Relaxed structures from a DFT study of Zr(NMe2)4 adsorbed on Ru(0001), with a full layer of H in fcc hollows

They can include metastable forms and reference structures, such as a clean host or a free molecule. Learned potentials proposed many of the starting structures, and made any amorphous part.

A slab (C8H40N4Ru64Zr), relaxed in r2SCAN+rVV10 with the first 32 atoms held:
117
Lattice="10.788 0 0 -5.394 9.3427 0 0 0 31" pbc="T T F"
Ru 0 1.557 5
Ru 2.697 1.557 5
Ru 5.394 1.557 5
Ru 8.091 1.557 5
Ru -1.349 3.893 5
Ru 1.349 3.893 5
Ru 4.045 3.893 5
Ru 6.743 3.893 5
Ru -2.697 6.229 5
Ru 0 6.229 5
Ru 2.697 6.229 5
Ru 5.394 6.229 5
Ru -4.045 8.564 5
Ru -1.349 8.564 5
Ru 1.349 8.564 5
Ru 4.045 8.564 5
Ru 1.349 0.779 7.126
Ru 4.045 0.779 7.126
Ru 6.743 0.779 7.126
Ru 9.44 0.779 7.126
Ru 0 3.114 7.126
Ru 2.697 3.114 7.126
Ru 5.394 3.114 7.126
Ru 8.091 3.114 7.126
Ru -1.349 5.45 7.126
Ru 1.349 5.45 7.126
Ru 4.045 5.45 7.126
Ru 6.743 5.45 7.126
Ru -2.697 7.786 7.126
Ru 0 7.786 7.126
Ru 2.697 7.786 7.126
Ru 5.394 7.786 7.126
Ru 0.009 1.554 9.232
Ru 2.703 1.555 9.238
Ru 5.396 1.552 9.234
Ru 8.097 1.551 9.241
Ru -1.34 3.892 9.232
Ru 1.356 3.888 9.243
Ru 4.045 3.887 9.248
Ru 6.742 3.891 9.229
Ru -2.691 6.226 9.233
Ru 0.006 6.226 9.226
Ru 2.702 6.229 9.234
Ru 5.398 6.225 9.226
Ru -4.041 8.568 9.22
Ru -1.345 8.567 9.221
Ru 1.351 8.56 9.229
Ru 4.05 8.562 9.225
Ru 6.757 0.773 11.33
Ru 9.439 0.775 11.328
Ru -0.009 3.112 11.332
Ru 5.411 3.114 11.328
Ru 8.097 3.118 11.333
Ru -1.342 5.439 11.333
Ru 6.75 5.436 11.329
Ru 1.355 5.456 11.331
Ru 4.056 5.456 11.335
Ru -2.686 7.801 11.297
Ru -0.002 7.792 11.333
Ru 2.703 7.785 11.34
Ru 5.406 7.789 11.324
Ru 1.384 0.766 11.37
Ru 4.026 0.764 11.36
Ru 2.706 3.105 11.383
H 2.715 4.72 12.331
H -1.337 7.002 12.34
H 6.738 6.989 12.32
H 1.275 2.224 12.408
H 4.108 2.238 12.397
H -1.347 2.336 12.373
H 6.769 2.339 12.356
H -2.687 4.681 12.383
H 0.004 4.666 12.357
H 5.4 4.668 12.364
H 1.349 7.025 12.369
H 4.061 7.02 12.373
H -5.296 9.322 12.366
H -0.048 9.324 12.376
H 2.705 9.331 12.379
H -2.934 7.801 13.609
H 5.838 1.546 14.096
H 10.117 0.337 14.187
H 1.545 5.1 14.154
Zr 2.557 1.197 14.279
H 3.884 5.048 14.344
N 2.658 3.33 14.463
H 4.761 3.52 14.47
H 0.58 3.66 14.528
H 5.785 7.746 14.6
N -2.915 8.003 14.617
C 1.517 4.173 14.748
H -0.825 7.764 14.728
C 3.869 4.047 14.804
H -1.745 6.243 14.848
C 5.682 1.22 15.122
H 6.684 6.306 15.11
C -1.727 7.303 15.13
C 10.237 0.823 15.154
H 9.576 1.705 15.162
C -4.137 7.402 15.164
H 6.281 0.307 15.271
N 4.284 0.975 15.389
N 0.823 1.204 15.396
H 6.094 1.992 15.792
H 1.518 4.477 15.806
H 9.866 0.133 15.928
H 3.937 4.189 15.895
H -1.709 7.374 16.217
H -4.256 7.707 16.206
C 0.936 1.811 16.709
C 4.095 0.648 16.788
H 0.189 2.606 16.84
H 1.92 2.263 16.862
H 3.08 0.295 16.989
H -0.611 9.192 17.101
H 4.288 1.514 17.442
H 0.776 1.075 17.513

A slab (C8H40N4Ru64Zr), relaxed in r2SCAN+rVV10 with the first 32 atoms held:
117
Lattice="10.788 0 0 -5.394 9.3427 0 0 0 31" pbc="T T F"
Ru 0 1.557 5
Ru 2.697 1.557 5
Ru 5.394 1.557 5
Ru 8.091 1.557 5
Ru -1.349 3.893 5
Ru 1.349 3.893 5
Ru 4.045 3.893 5
Ru 6.743 3.893 5
Ru -2.697 6.229 5
Ru 0 6.229 5
Ru 2.697 6.229 5
Ru 5.394 6.229 5
Ru -4.045 8.564 5
Ru -1.349 8.564 5
Ru 1.349 8.564 5
Ru 4.045 8.564 5
Ru 1.349 0.779 7.126
Ru 4.045 0.779 7.126
Ru 6.743 0.779 7.126
Ru 9.44 0.779 7.126
Ru 0 3.114 7.126
Ru 2.697 3.114 7.126
Ru 5.394 3.114 7.126
Ru 8.091 3.114 7.126
Ru -1.349 5.45 7.126
Ru 1.349 5.45 7.126
Ru 4.045 5.45 7.126
Ru 6.743 5.45 7.126
Ru -2.697 7.786 7.126
Ru 0 7.786 7.126
Ru 2.697 7.786 7.126
Ru 5.394 7.786 7.126
Ru 0.005 1.555 9.246
Ru 2.698 1.554 9.24
Ru 5.399 1.556 9.223
Ru 8.101 1.554 9.235
Ru -1.341 3.887 9.237
Ru 1.35 3.886 9.239
Ru 4.049 3.89 9.226
Ru 6.748 3.89 9.227
Ru -2.694 6.225 9.222
Ru 0.005 6.225 9.229
Ru 2.703 6.225 9.224
Ru 5.399 6.227 9.227
Ru -4.043 8.567 9.238
Ru -1.344 8.561 9.229
Ru 1.354 8.562 9.229
Ru 4.052 8.565 9.236
Ru 4.058 0.772 11.325
Ru 6.746 0.775 11.331
Ru 2.707 3.114 11.338
Ru 5.402 3.112 11.33
Ru 8.094 3.111 11.336
Ru 4.053 5.445 11.331
Ru 6.749 5.446 11.33
Ru -1.343 5.452 11.326
Ru 1.356 5.451 11.333
Ru -2.687 7.779 11.33
Ru 0.007 7.782 11.334
Ru 2.7 7.778 11.327
Ru 5.402 7.776 11.337
Ru 1.358 0.775 11.371
Ru 9.448 0.775 11.364
Ru 0.008 3.111 11.372
H 0.006 4.697 12.344
H -2.665 9.315 12.347
H 2.689 9.336 12.346
H 4.059 2.341 12.353
H 6.747 2.341 12.367
H 9.405 2.331 12.387
H 1.395 2.361 12.384
H 2.713 4.665 12.366
H 5.405 4.665 12.371
H 8.09 4.664 12.354
H -1.335 7.013 12.368
H 1.344 7.002 12.367
H 4.064 6.991 12.356
H 6.746 6.998 12.367
H 0.02 9.326 12.368
H 5.391 9.303 12.387
H 2.587 7.987 14.249
H 3.904 0.573 14.255
H 7.095 0.952 14.325
H 1.205 5.117 14.254
H -1.168 5.376 14.331
H -2.996 7.964 14.342
H 3.268 2.179 14.586
H -2.217 3.99 14.586
N 1.853 0.628 14.732
N -0.156 3.573 14.73
H 4.271 7.689 14.665
N 9.047 0.347 14.877
C 3.194 1.133 14.885
H 1.95 3.645 14.855
C -1.286 4.453 14.918
C 3.393 8.273 14.942
Zr -0.031 1.493 14.966
C 1.076 4.292 14.974
H -4.616 8.175 14.996
C 7.838 1.104 15.124
C -3.592 8.56 15.052
H 8.042 2.179 15.169
H 3.543 1.038 15.926
H -1.395 4.747 15.974
H 1.103 4.727 15.985
H 3.074 7.971 15.952
H 7.368 0.819 16.077
H -3.216 8.361 16.067
N 0.016 1.448 17.038
H 1.821 2.536 16.998
H 9.091 0.328 17.482
C 1.124 2.089 17.712
C 9.908 0.839 17.989
H 1.696 1.373 18.322
H 0.785 2.89 18.387
H 10.43 0.101 18.619
H 9.472 1.584 18.674

A slab (C8H40N4Ru64Zr), relaxed in r2SCAN+rVV10 with the first 32 atoms held:
117
Lattice="10.788 0 0 -5.394 9.3427 0 0 0 31" pbc="T T F"
Ru 0 1.557 5
Ru 2.697 1.557 5
Ru 5.394 1.557 5
Ru 8.091 1.557 5
Ru -1.349 3.893 5
Ru 1.349 3.893 5
Ru 4.045 3.893 5
Ru 6.743 3.893 5
Ru -2.697 6.229 5
Ru 0 6.229 5
Ru 2.697 6.229 5
Ru 5.394 6.229 5
Ru -4.045 8.564 5
Ru -1.349 8.564 5
Ru 1.349 8.564 5
Ru 4.045 8.564 5
Ru 1.349 0.779 7.126
Ru 4.045 0.779 7.126
Ru 6.743 0.779 7.126
Ru 9.44 0.779 7.126
Ru 0 3.114 7.126
Ru 2.697 3.114 7.126
Ru 5.394 3.114 7.126
Ru 8.091 3.114 7.126
Ru -1.349 5.45 7.126
Ru 1.349 5.45 7.126
Ru 4.045 5.45 7.126
Ru 6.743 5.45 7.126
Ru -2.697 7.786 7.126
Ru 0 7.786 7.126
Ru 2.697 7.786 7.126
Ru 5.394 7.786 7.126
Ru 0.006 1.557 9.221
Ru 2.699 1.555 9.228
Ru 5.397 1.552 9.233
Ru 8.099 1.556 9.234
Ru -1.34 3.89 9.231
Ru 1.352 3.89 9.234
Ru 4.046 3.891 9.239
Ru 6.75 3.891 9.238
Ru -2.69 6.225 9.232
Ru 0.007 6.223 9.238
Ru 5.398 6.23 9.231
Ru -4.039 8.562 9.229
Ru -1.342 8.562 9.225
Ru 1.352 8.564 9.234
Ru 4.047 8.56 9.226
Ru 2.695 6.223 9.252
Ru 1.345 0.749 11.293
Ru 4.057 0.775 11.334
Ru 6.752 0.781 11.339
Ru 9.457 0.759 11.3
Ru 2.714 3.112 11.348
Ru 5.408 3.112 11.332
Ru 8.085 3.106 11.329
Ru 4.061 5.449 11.338
Ru -1.358 5.457 11.334
Ru 6.743 5.451 11.337
Ru -2.705 7.793 11.334
Ru 0.005 7.785 11.332
Ru 2.724 7.797 11.343
Ru 5.4 7.806 11.309
Ru 0.009 3.1 11.412
Ru 1.357 5.456 11.364
H 1.373 7.04 12.339
H 5.399 0.009 12.374
H -1.277 2.324 12.389
H 4.045 2.312 12.354
H 6.746 2.329 12.381
H 1.346 2.353 12.407
H -0.081 4.591 12.402
H 2.749 4.635 12.379
H -2.696 4.694 12.364
H 5.414 4.672 12.383
H -4.042 7.027 12.37
H -1.357 6.998 12.352
H 4.059 7.023 12.373
H -2.699 9.328 12.36
H 2.728 9.34 12.375
H 0.132 0.684 13.57
H 8.286 2.961 14.196
H 3.935 3.373 14.199
H 0.212 7.436 14.15
Zr 0.676 3.488 14.394
H 2.529 7.094 14.411
H 2.278 0.457 14.643
N 0.22 0.922 14.568
N 1.089 5.566 14.6
H -0.931 6.159 14.592
H 8.903 0.889 14.659
H 3.198 5.48 14.655
C 0.06 6.561 14.803
H -4.193 8.397 14.843
C 2.377 6.138 14.934
C 1.34 0.116 15.08
H 7.805 4.386 15.114
C 9.755 0.481 15.198
C 3.746 3.028 15.215
C 8.374 3.445 15.17
H 4.278 8.729 15.195
H 4.196 2.026 15.311
N 2.332 3.001 15.506
N -1.031 3.693 15.515
H 0.08 6.934 15.839
H 7.877 2.803 15.913
H 4.284 3.696 15.906
H 2.444 6.344 16.015
H 1.394 0.228 16.163
H 9.723 0.839 16.229
C -0.94 4.331 16.814
C 2.106 2.721 16.91
H -1.598 5.21 16.87
H 0.078 4.67 17.021
H 1.045 2.559 17.123
H 2.641 1.812 17.222
H 2.46 3.542 17.553
H -1.241 3.646 17.622

A slab (C8H40N4Ru64Zr), relaxed in rev-vdW-DF2 with the first 32 atoms held:
117
Lattice="10.8452 0 0 -5.4226 9.3922 0 0 0 31.1643" pbc="T T F"
Ru 0 1.565 5.027
Ru 2.711 1.565 5.027
Ru 5.423 1.565 5.027
Ru 8.134 1.565 5.027
Ru -1.356 3.914 5.027
Ru 1.356 3.914 5.027
Ru 4.066 3.914 5.027
Ru 6.779 3.914 5.027
Ru -2.711 6.262 5.027
Ru 0 6.262 5.027
Ru 2.711 6.262 5.027
Ru 5.423 6.262 5.027
Ru -4.066 8.609 5.027
Ru -1.356 8.609 5.027
Ru 1.356 8.609 5.027
Ru 4.066 8.609 5.027
Ru 1.356 0.783 7.164
Ru 4.066 0.783 7.164
Ru 6.779 0.783 7.164
Ru 9.49 0.783 7.164
Ru 0 3.131 7.164
Ru 2.711 3.131 7.164
Ru 5.423 3.131 7.164
Ru 8.134 3.131 7.164
Ru -1.356 5.479 7.164
Ru 1.356 5.479 7.164
Ru 4.066 5.479 7.164
Ru 6.779 5.479 7.164
Ru -2.711 7.827 7.164
Ru 0 7.827 7.164
Ru 2.711 7.827 7.164
Ru 5.423 7.827 7.164
Ru 0.009 1.562 9.282
Ru 2.717 1.562 9.284
Ru 5.424 1.56 9.283
Ru 8.139 1.559 9.287
Ru -1.347 3.911 9.282
Ru 1.363 3.909 9.289
Ru 4.067 3.908 9.292
Ru 6.779 3.911 9.28
Ru -2.705 6.259 9.28
Ru 0.005 6.258 9.274
Ru 2.716 6.262 9.282
Ru 5.427 6.258 9.274
Ru -4.063 8.613 9.272
Ru -1.351 8.613 9.273
Ru 1.359 8.605 9.278
Ru 4.071 8.607 9.275
Ru 1.396 0.772 11.427
Ru 4.043 0.769 11.418
Ru 6.793 0.777 11.389
Ru 9.489 0.78 11.387
Ru -0.009 3.128 11.392
Ru 2.72 3.119 11.433
Ru 5.438 3.131 11.389
Ru 8.14 3.133 11.393
Ru -1.35 5.469 11.392
Ru 1.36 5.484 11.389
Ru 4.078 5.484 11.392
Ru 6.785 5.466 11.39
Ru -2.703 7.84 11.357
Ru -0.002 7.832 11.391
Ru 2.717 7.826 11.399
Ru 5.435 7.829 11.384
H -1.351 2.346 12.444
H 6.799 2.35 12.428
H 0.001 4.69 12.426
H 2.728 4.726 12.398
H 5.43 4.69 12.436
H -1.346 7.042 12.412
H 6.778 7.035 12.399
H 1.357 7.061 12.438
H 4.081 7.055 12.44
H -5.343 9.373 12.422
H -0.045 9.373 12.438
H 2.72 9.381 12.449
H 1.309 2.26 12.483
H 4.11 2.27 12.474
H -2.701 4.704 12.45
H -2.902 7.95 13.683
H 5.85 1.463 14.141
H 1.537 5.193 14.189
H 10.319 0.325 14.28
Zr 2.585 1.331 14.417
H 3.902 5.155 14.391
N 2.66 3.455 14.664
H 4.772 3.638 14.719
H 0.569 3.77 14.662
H 5.882 7.794 14.714
H -0.77 7.973 14.725
N -2.88 8.164 14.7
C 1.505 4.309 14.862
C 3.867 4.206 14.964
H -1.655 6.445 15.036
C 10.358 0.839 15.248
C 5.71 1.263 15.21
H 9.638 1.683 15.199
C -1.649 7.537 15.217
H 6.869 6.412 15.258
C -4.067 7.514 15.281
H 6.273 0.336 15.454
N 4.307 1.128 15.543
N 0.85 1.316 15.553
H 6.188 2.09 15.778
H 1.483 4.704 15.899
H 9.987 0.137 16.024
H 3.898 4.478 16.041
H -1.577 7.712 16.299
H -4.191 7.844 16.324
C 0.847 1.978 16.848
H 0.034 2.729 16.91
C 4.143 0.968 16.978
H 1.796 2.5 17.041
H 3.109 0.702 17.245
H 4.796 0.158 17.362
H 4.415 1.892 17.532
H 0.682 1.253 17.673

A slab (C8H40N4Ru64Zr), relaxed in vdW-DF2 with the first 32 atoms held:
117
Lattice="11.1785 0 0 -5.5893 9.6809 0 0 0 32.1222" pbc="T T F"
Ru 0 1.613 5.181
Ru 2.795 1.613 5.181
Ru 5.589 1.613 5.181
Ru 8.384 1.613 5.181
Ru -1.398 4.034 5.181
Ru 1.398 4.034 5.181
Ru 4.191 4.034 5.181
Ru 6.987 4.034 5.181
Ru -2.795 6.455 5.181
Ru 0 6.455 5.181
Ru 2.795 6.455 5.181
Ru 5.589 6.455 5.181
Ru -4.191 8.874 5.181
Ru -1.398 8.874 5.181
Ru 1.398 8.874 5.181
Ru 4.191 8.874 5.181
Ru 1.398 0.807 7.384
Ru 4.191 0.807 7.384
Ru 6.987 0.807 7.384
Ru 9.782 0.807 7.384
Ru 0 3.227 7.384
Ru 2.795 3.227 7.384
Ru 5.589 3.227 7.384
Ru 8.384 3.227 7.384
Ru -1.398 5.647 7.384
Ru 1.398 5.647 7.384
Ru 4.191 5.647 7.384
Ru 6.987 5.647 7.384
Ru -2.795 8.068 7.384
Ru 0 8.068 7.384
Ru 2.795 8.068 7.384
Ru 5.589 8.068 7.384
Ru 0.009 1.614 9.565
Ru 2.803 1.616 9.554
Ru 5.591 1.611 9.563
Ru 8.39 1.608 9.568
Ru -1.39 4.032 9.569
Ru 1.41 4.029 9.567
Ru 4.192 4.025 9.564
Ru 6.989 4.03 9.58
Ru 0.011 6.449 9.572
Ru 2.8 6.446 9.566
Ru 5.591 6.448 9.582
Ru -2.789 6.455 9.561
Ru -4.189 8.868 9.559
Ru -1.388 8.873 9.568
Ru 1.406 8.872 9.561
Ru 4.196 8.874 9.567
Ru 1.422 0.779 11.697
Ru 4.18 0.781 11.703
Ru 6.999 0.803 11.742
Ru -0.011 3.22 11.731
Ru 5.605 3.228 11.742
Ru 8.398 3.226 11.747
Ru -1.399 5.647 11.748
Ru 4.202 5.649 11.743
Ru 1.4 5.655 11.745
Ru -2.792 8.091 11.716
Ru -0.004 8.076 11.748
Ru 2.798 8.062 11.742
Ru 9.788 0.809 11.75
Ru 7.003 5.647 11.752
Ru 5.619 8.079 11.752
Ru 2.816 3.209 11.886
H 4.212 7.276 12.739
H 0.031 -0.001 12.769
H 1.448 2.42 12.792
H 7 2.42 12.751
H 9.784 2.411 12.782
H -2.781 4.84 12.786
H 5.631 4.831 12.763
H 0.001 4.865 12.754
H -4.181 7.283 12.778
H -1.399 7.283 12.765
H 1.395 7.254 12.767
H -0.014 9.675 12.765
H 2.804 9.679 12.776
H 4.117 2.455 12.903
H 2.73 4.725 12.868
H 2.402 0.563 14.169
H 5.898 1.851 14.67
H 0.11 3.12 14.697
H 3.179 7.473 14.825
H 5.474 6.803 14.982
H 4.479 0.017 15.101
Zr 3.209 3.472 15.068
N 2.51 0.82 15.157
H 0.393 0.972 15.275
H 1.875 6.359 15.256
N 3.821 5.508 15.357
H -0.415 4.585 15.531
H 5.915 5.161 15.47
C 2.898 6.649 15.495
C 5.196 5.963 15.634
C 6.034 2.164 15.703
H 6.913 2.829 15.734
C 0.103 3.622 15.664
H -2.332 8.555 15.684
C -2.011 9.605 15.701
C 1.208 0.505 15.822
H -4.559 9.104 15.851
N 4.835 2.842 16.22
N 1.471 3.829 16.173
H 6.277 1.27 16.298
H -0.496 3.013 16.357
H 2.921 7.045 16.523
H 3.799 0.215 16.729
H 5.289 6.314 16.675
H 1.224 0.892 16.842
H 0.802 5.399 17.448
C 1.42 4.489 17.487
C 5.026 3.2 17.633
H 5.918 3.83 17.771
H 2.416 4.778 17.821
H 4.166 3.744 18.023
H 0.981 3.825 18.245
H 5.162 2.3 18.25
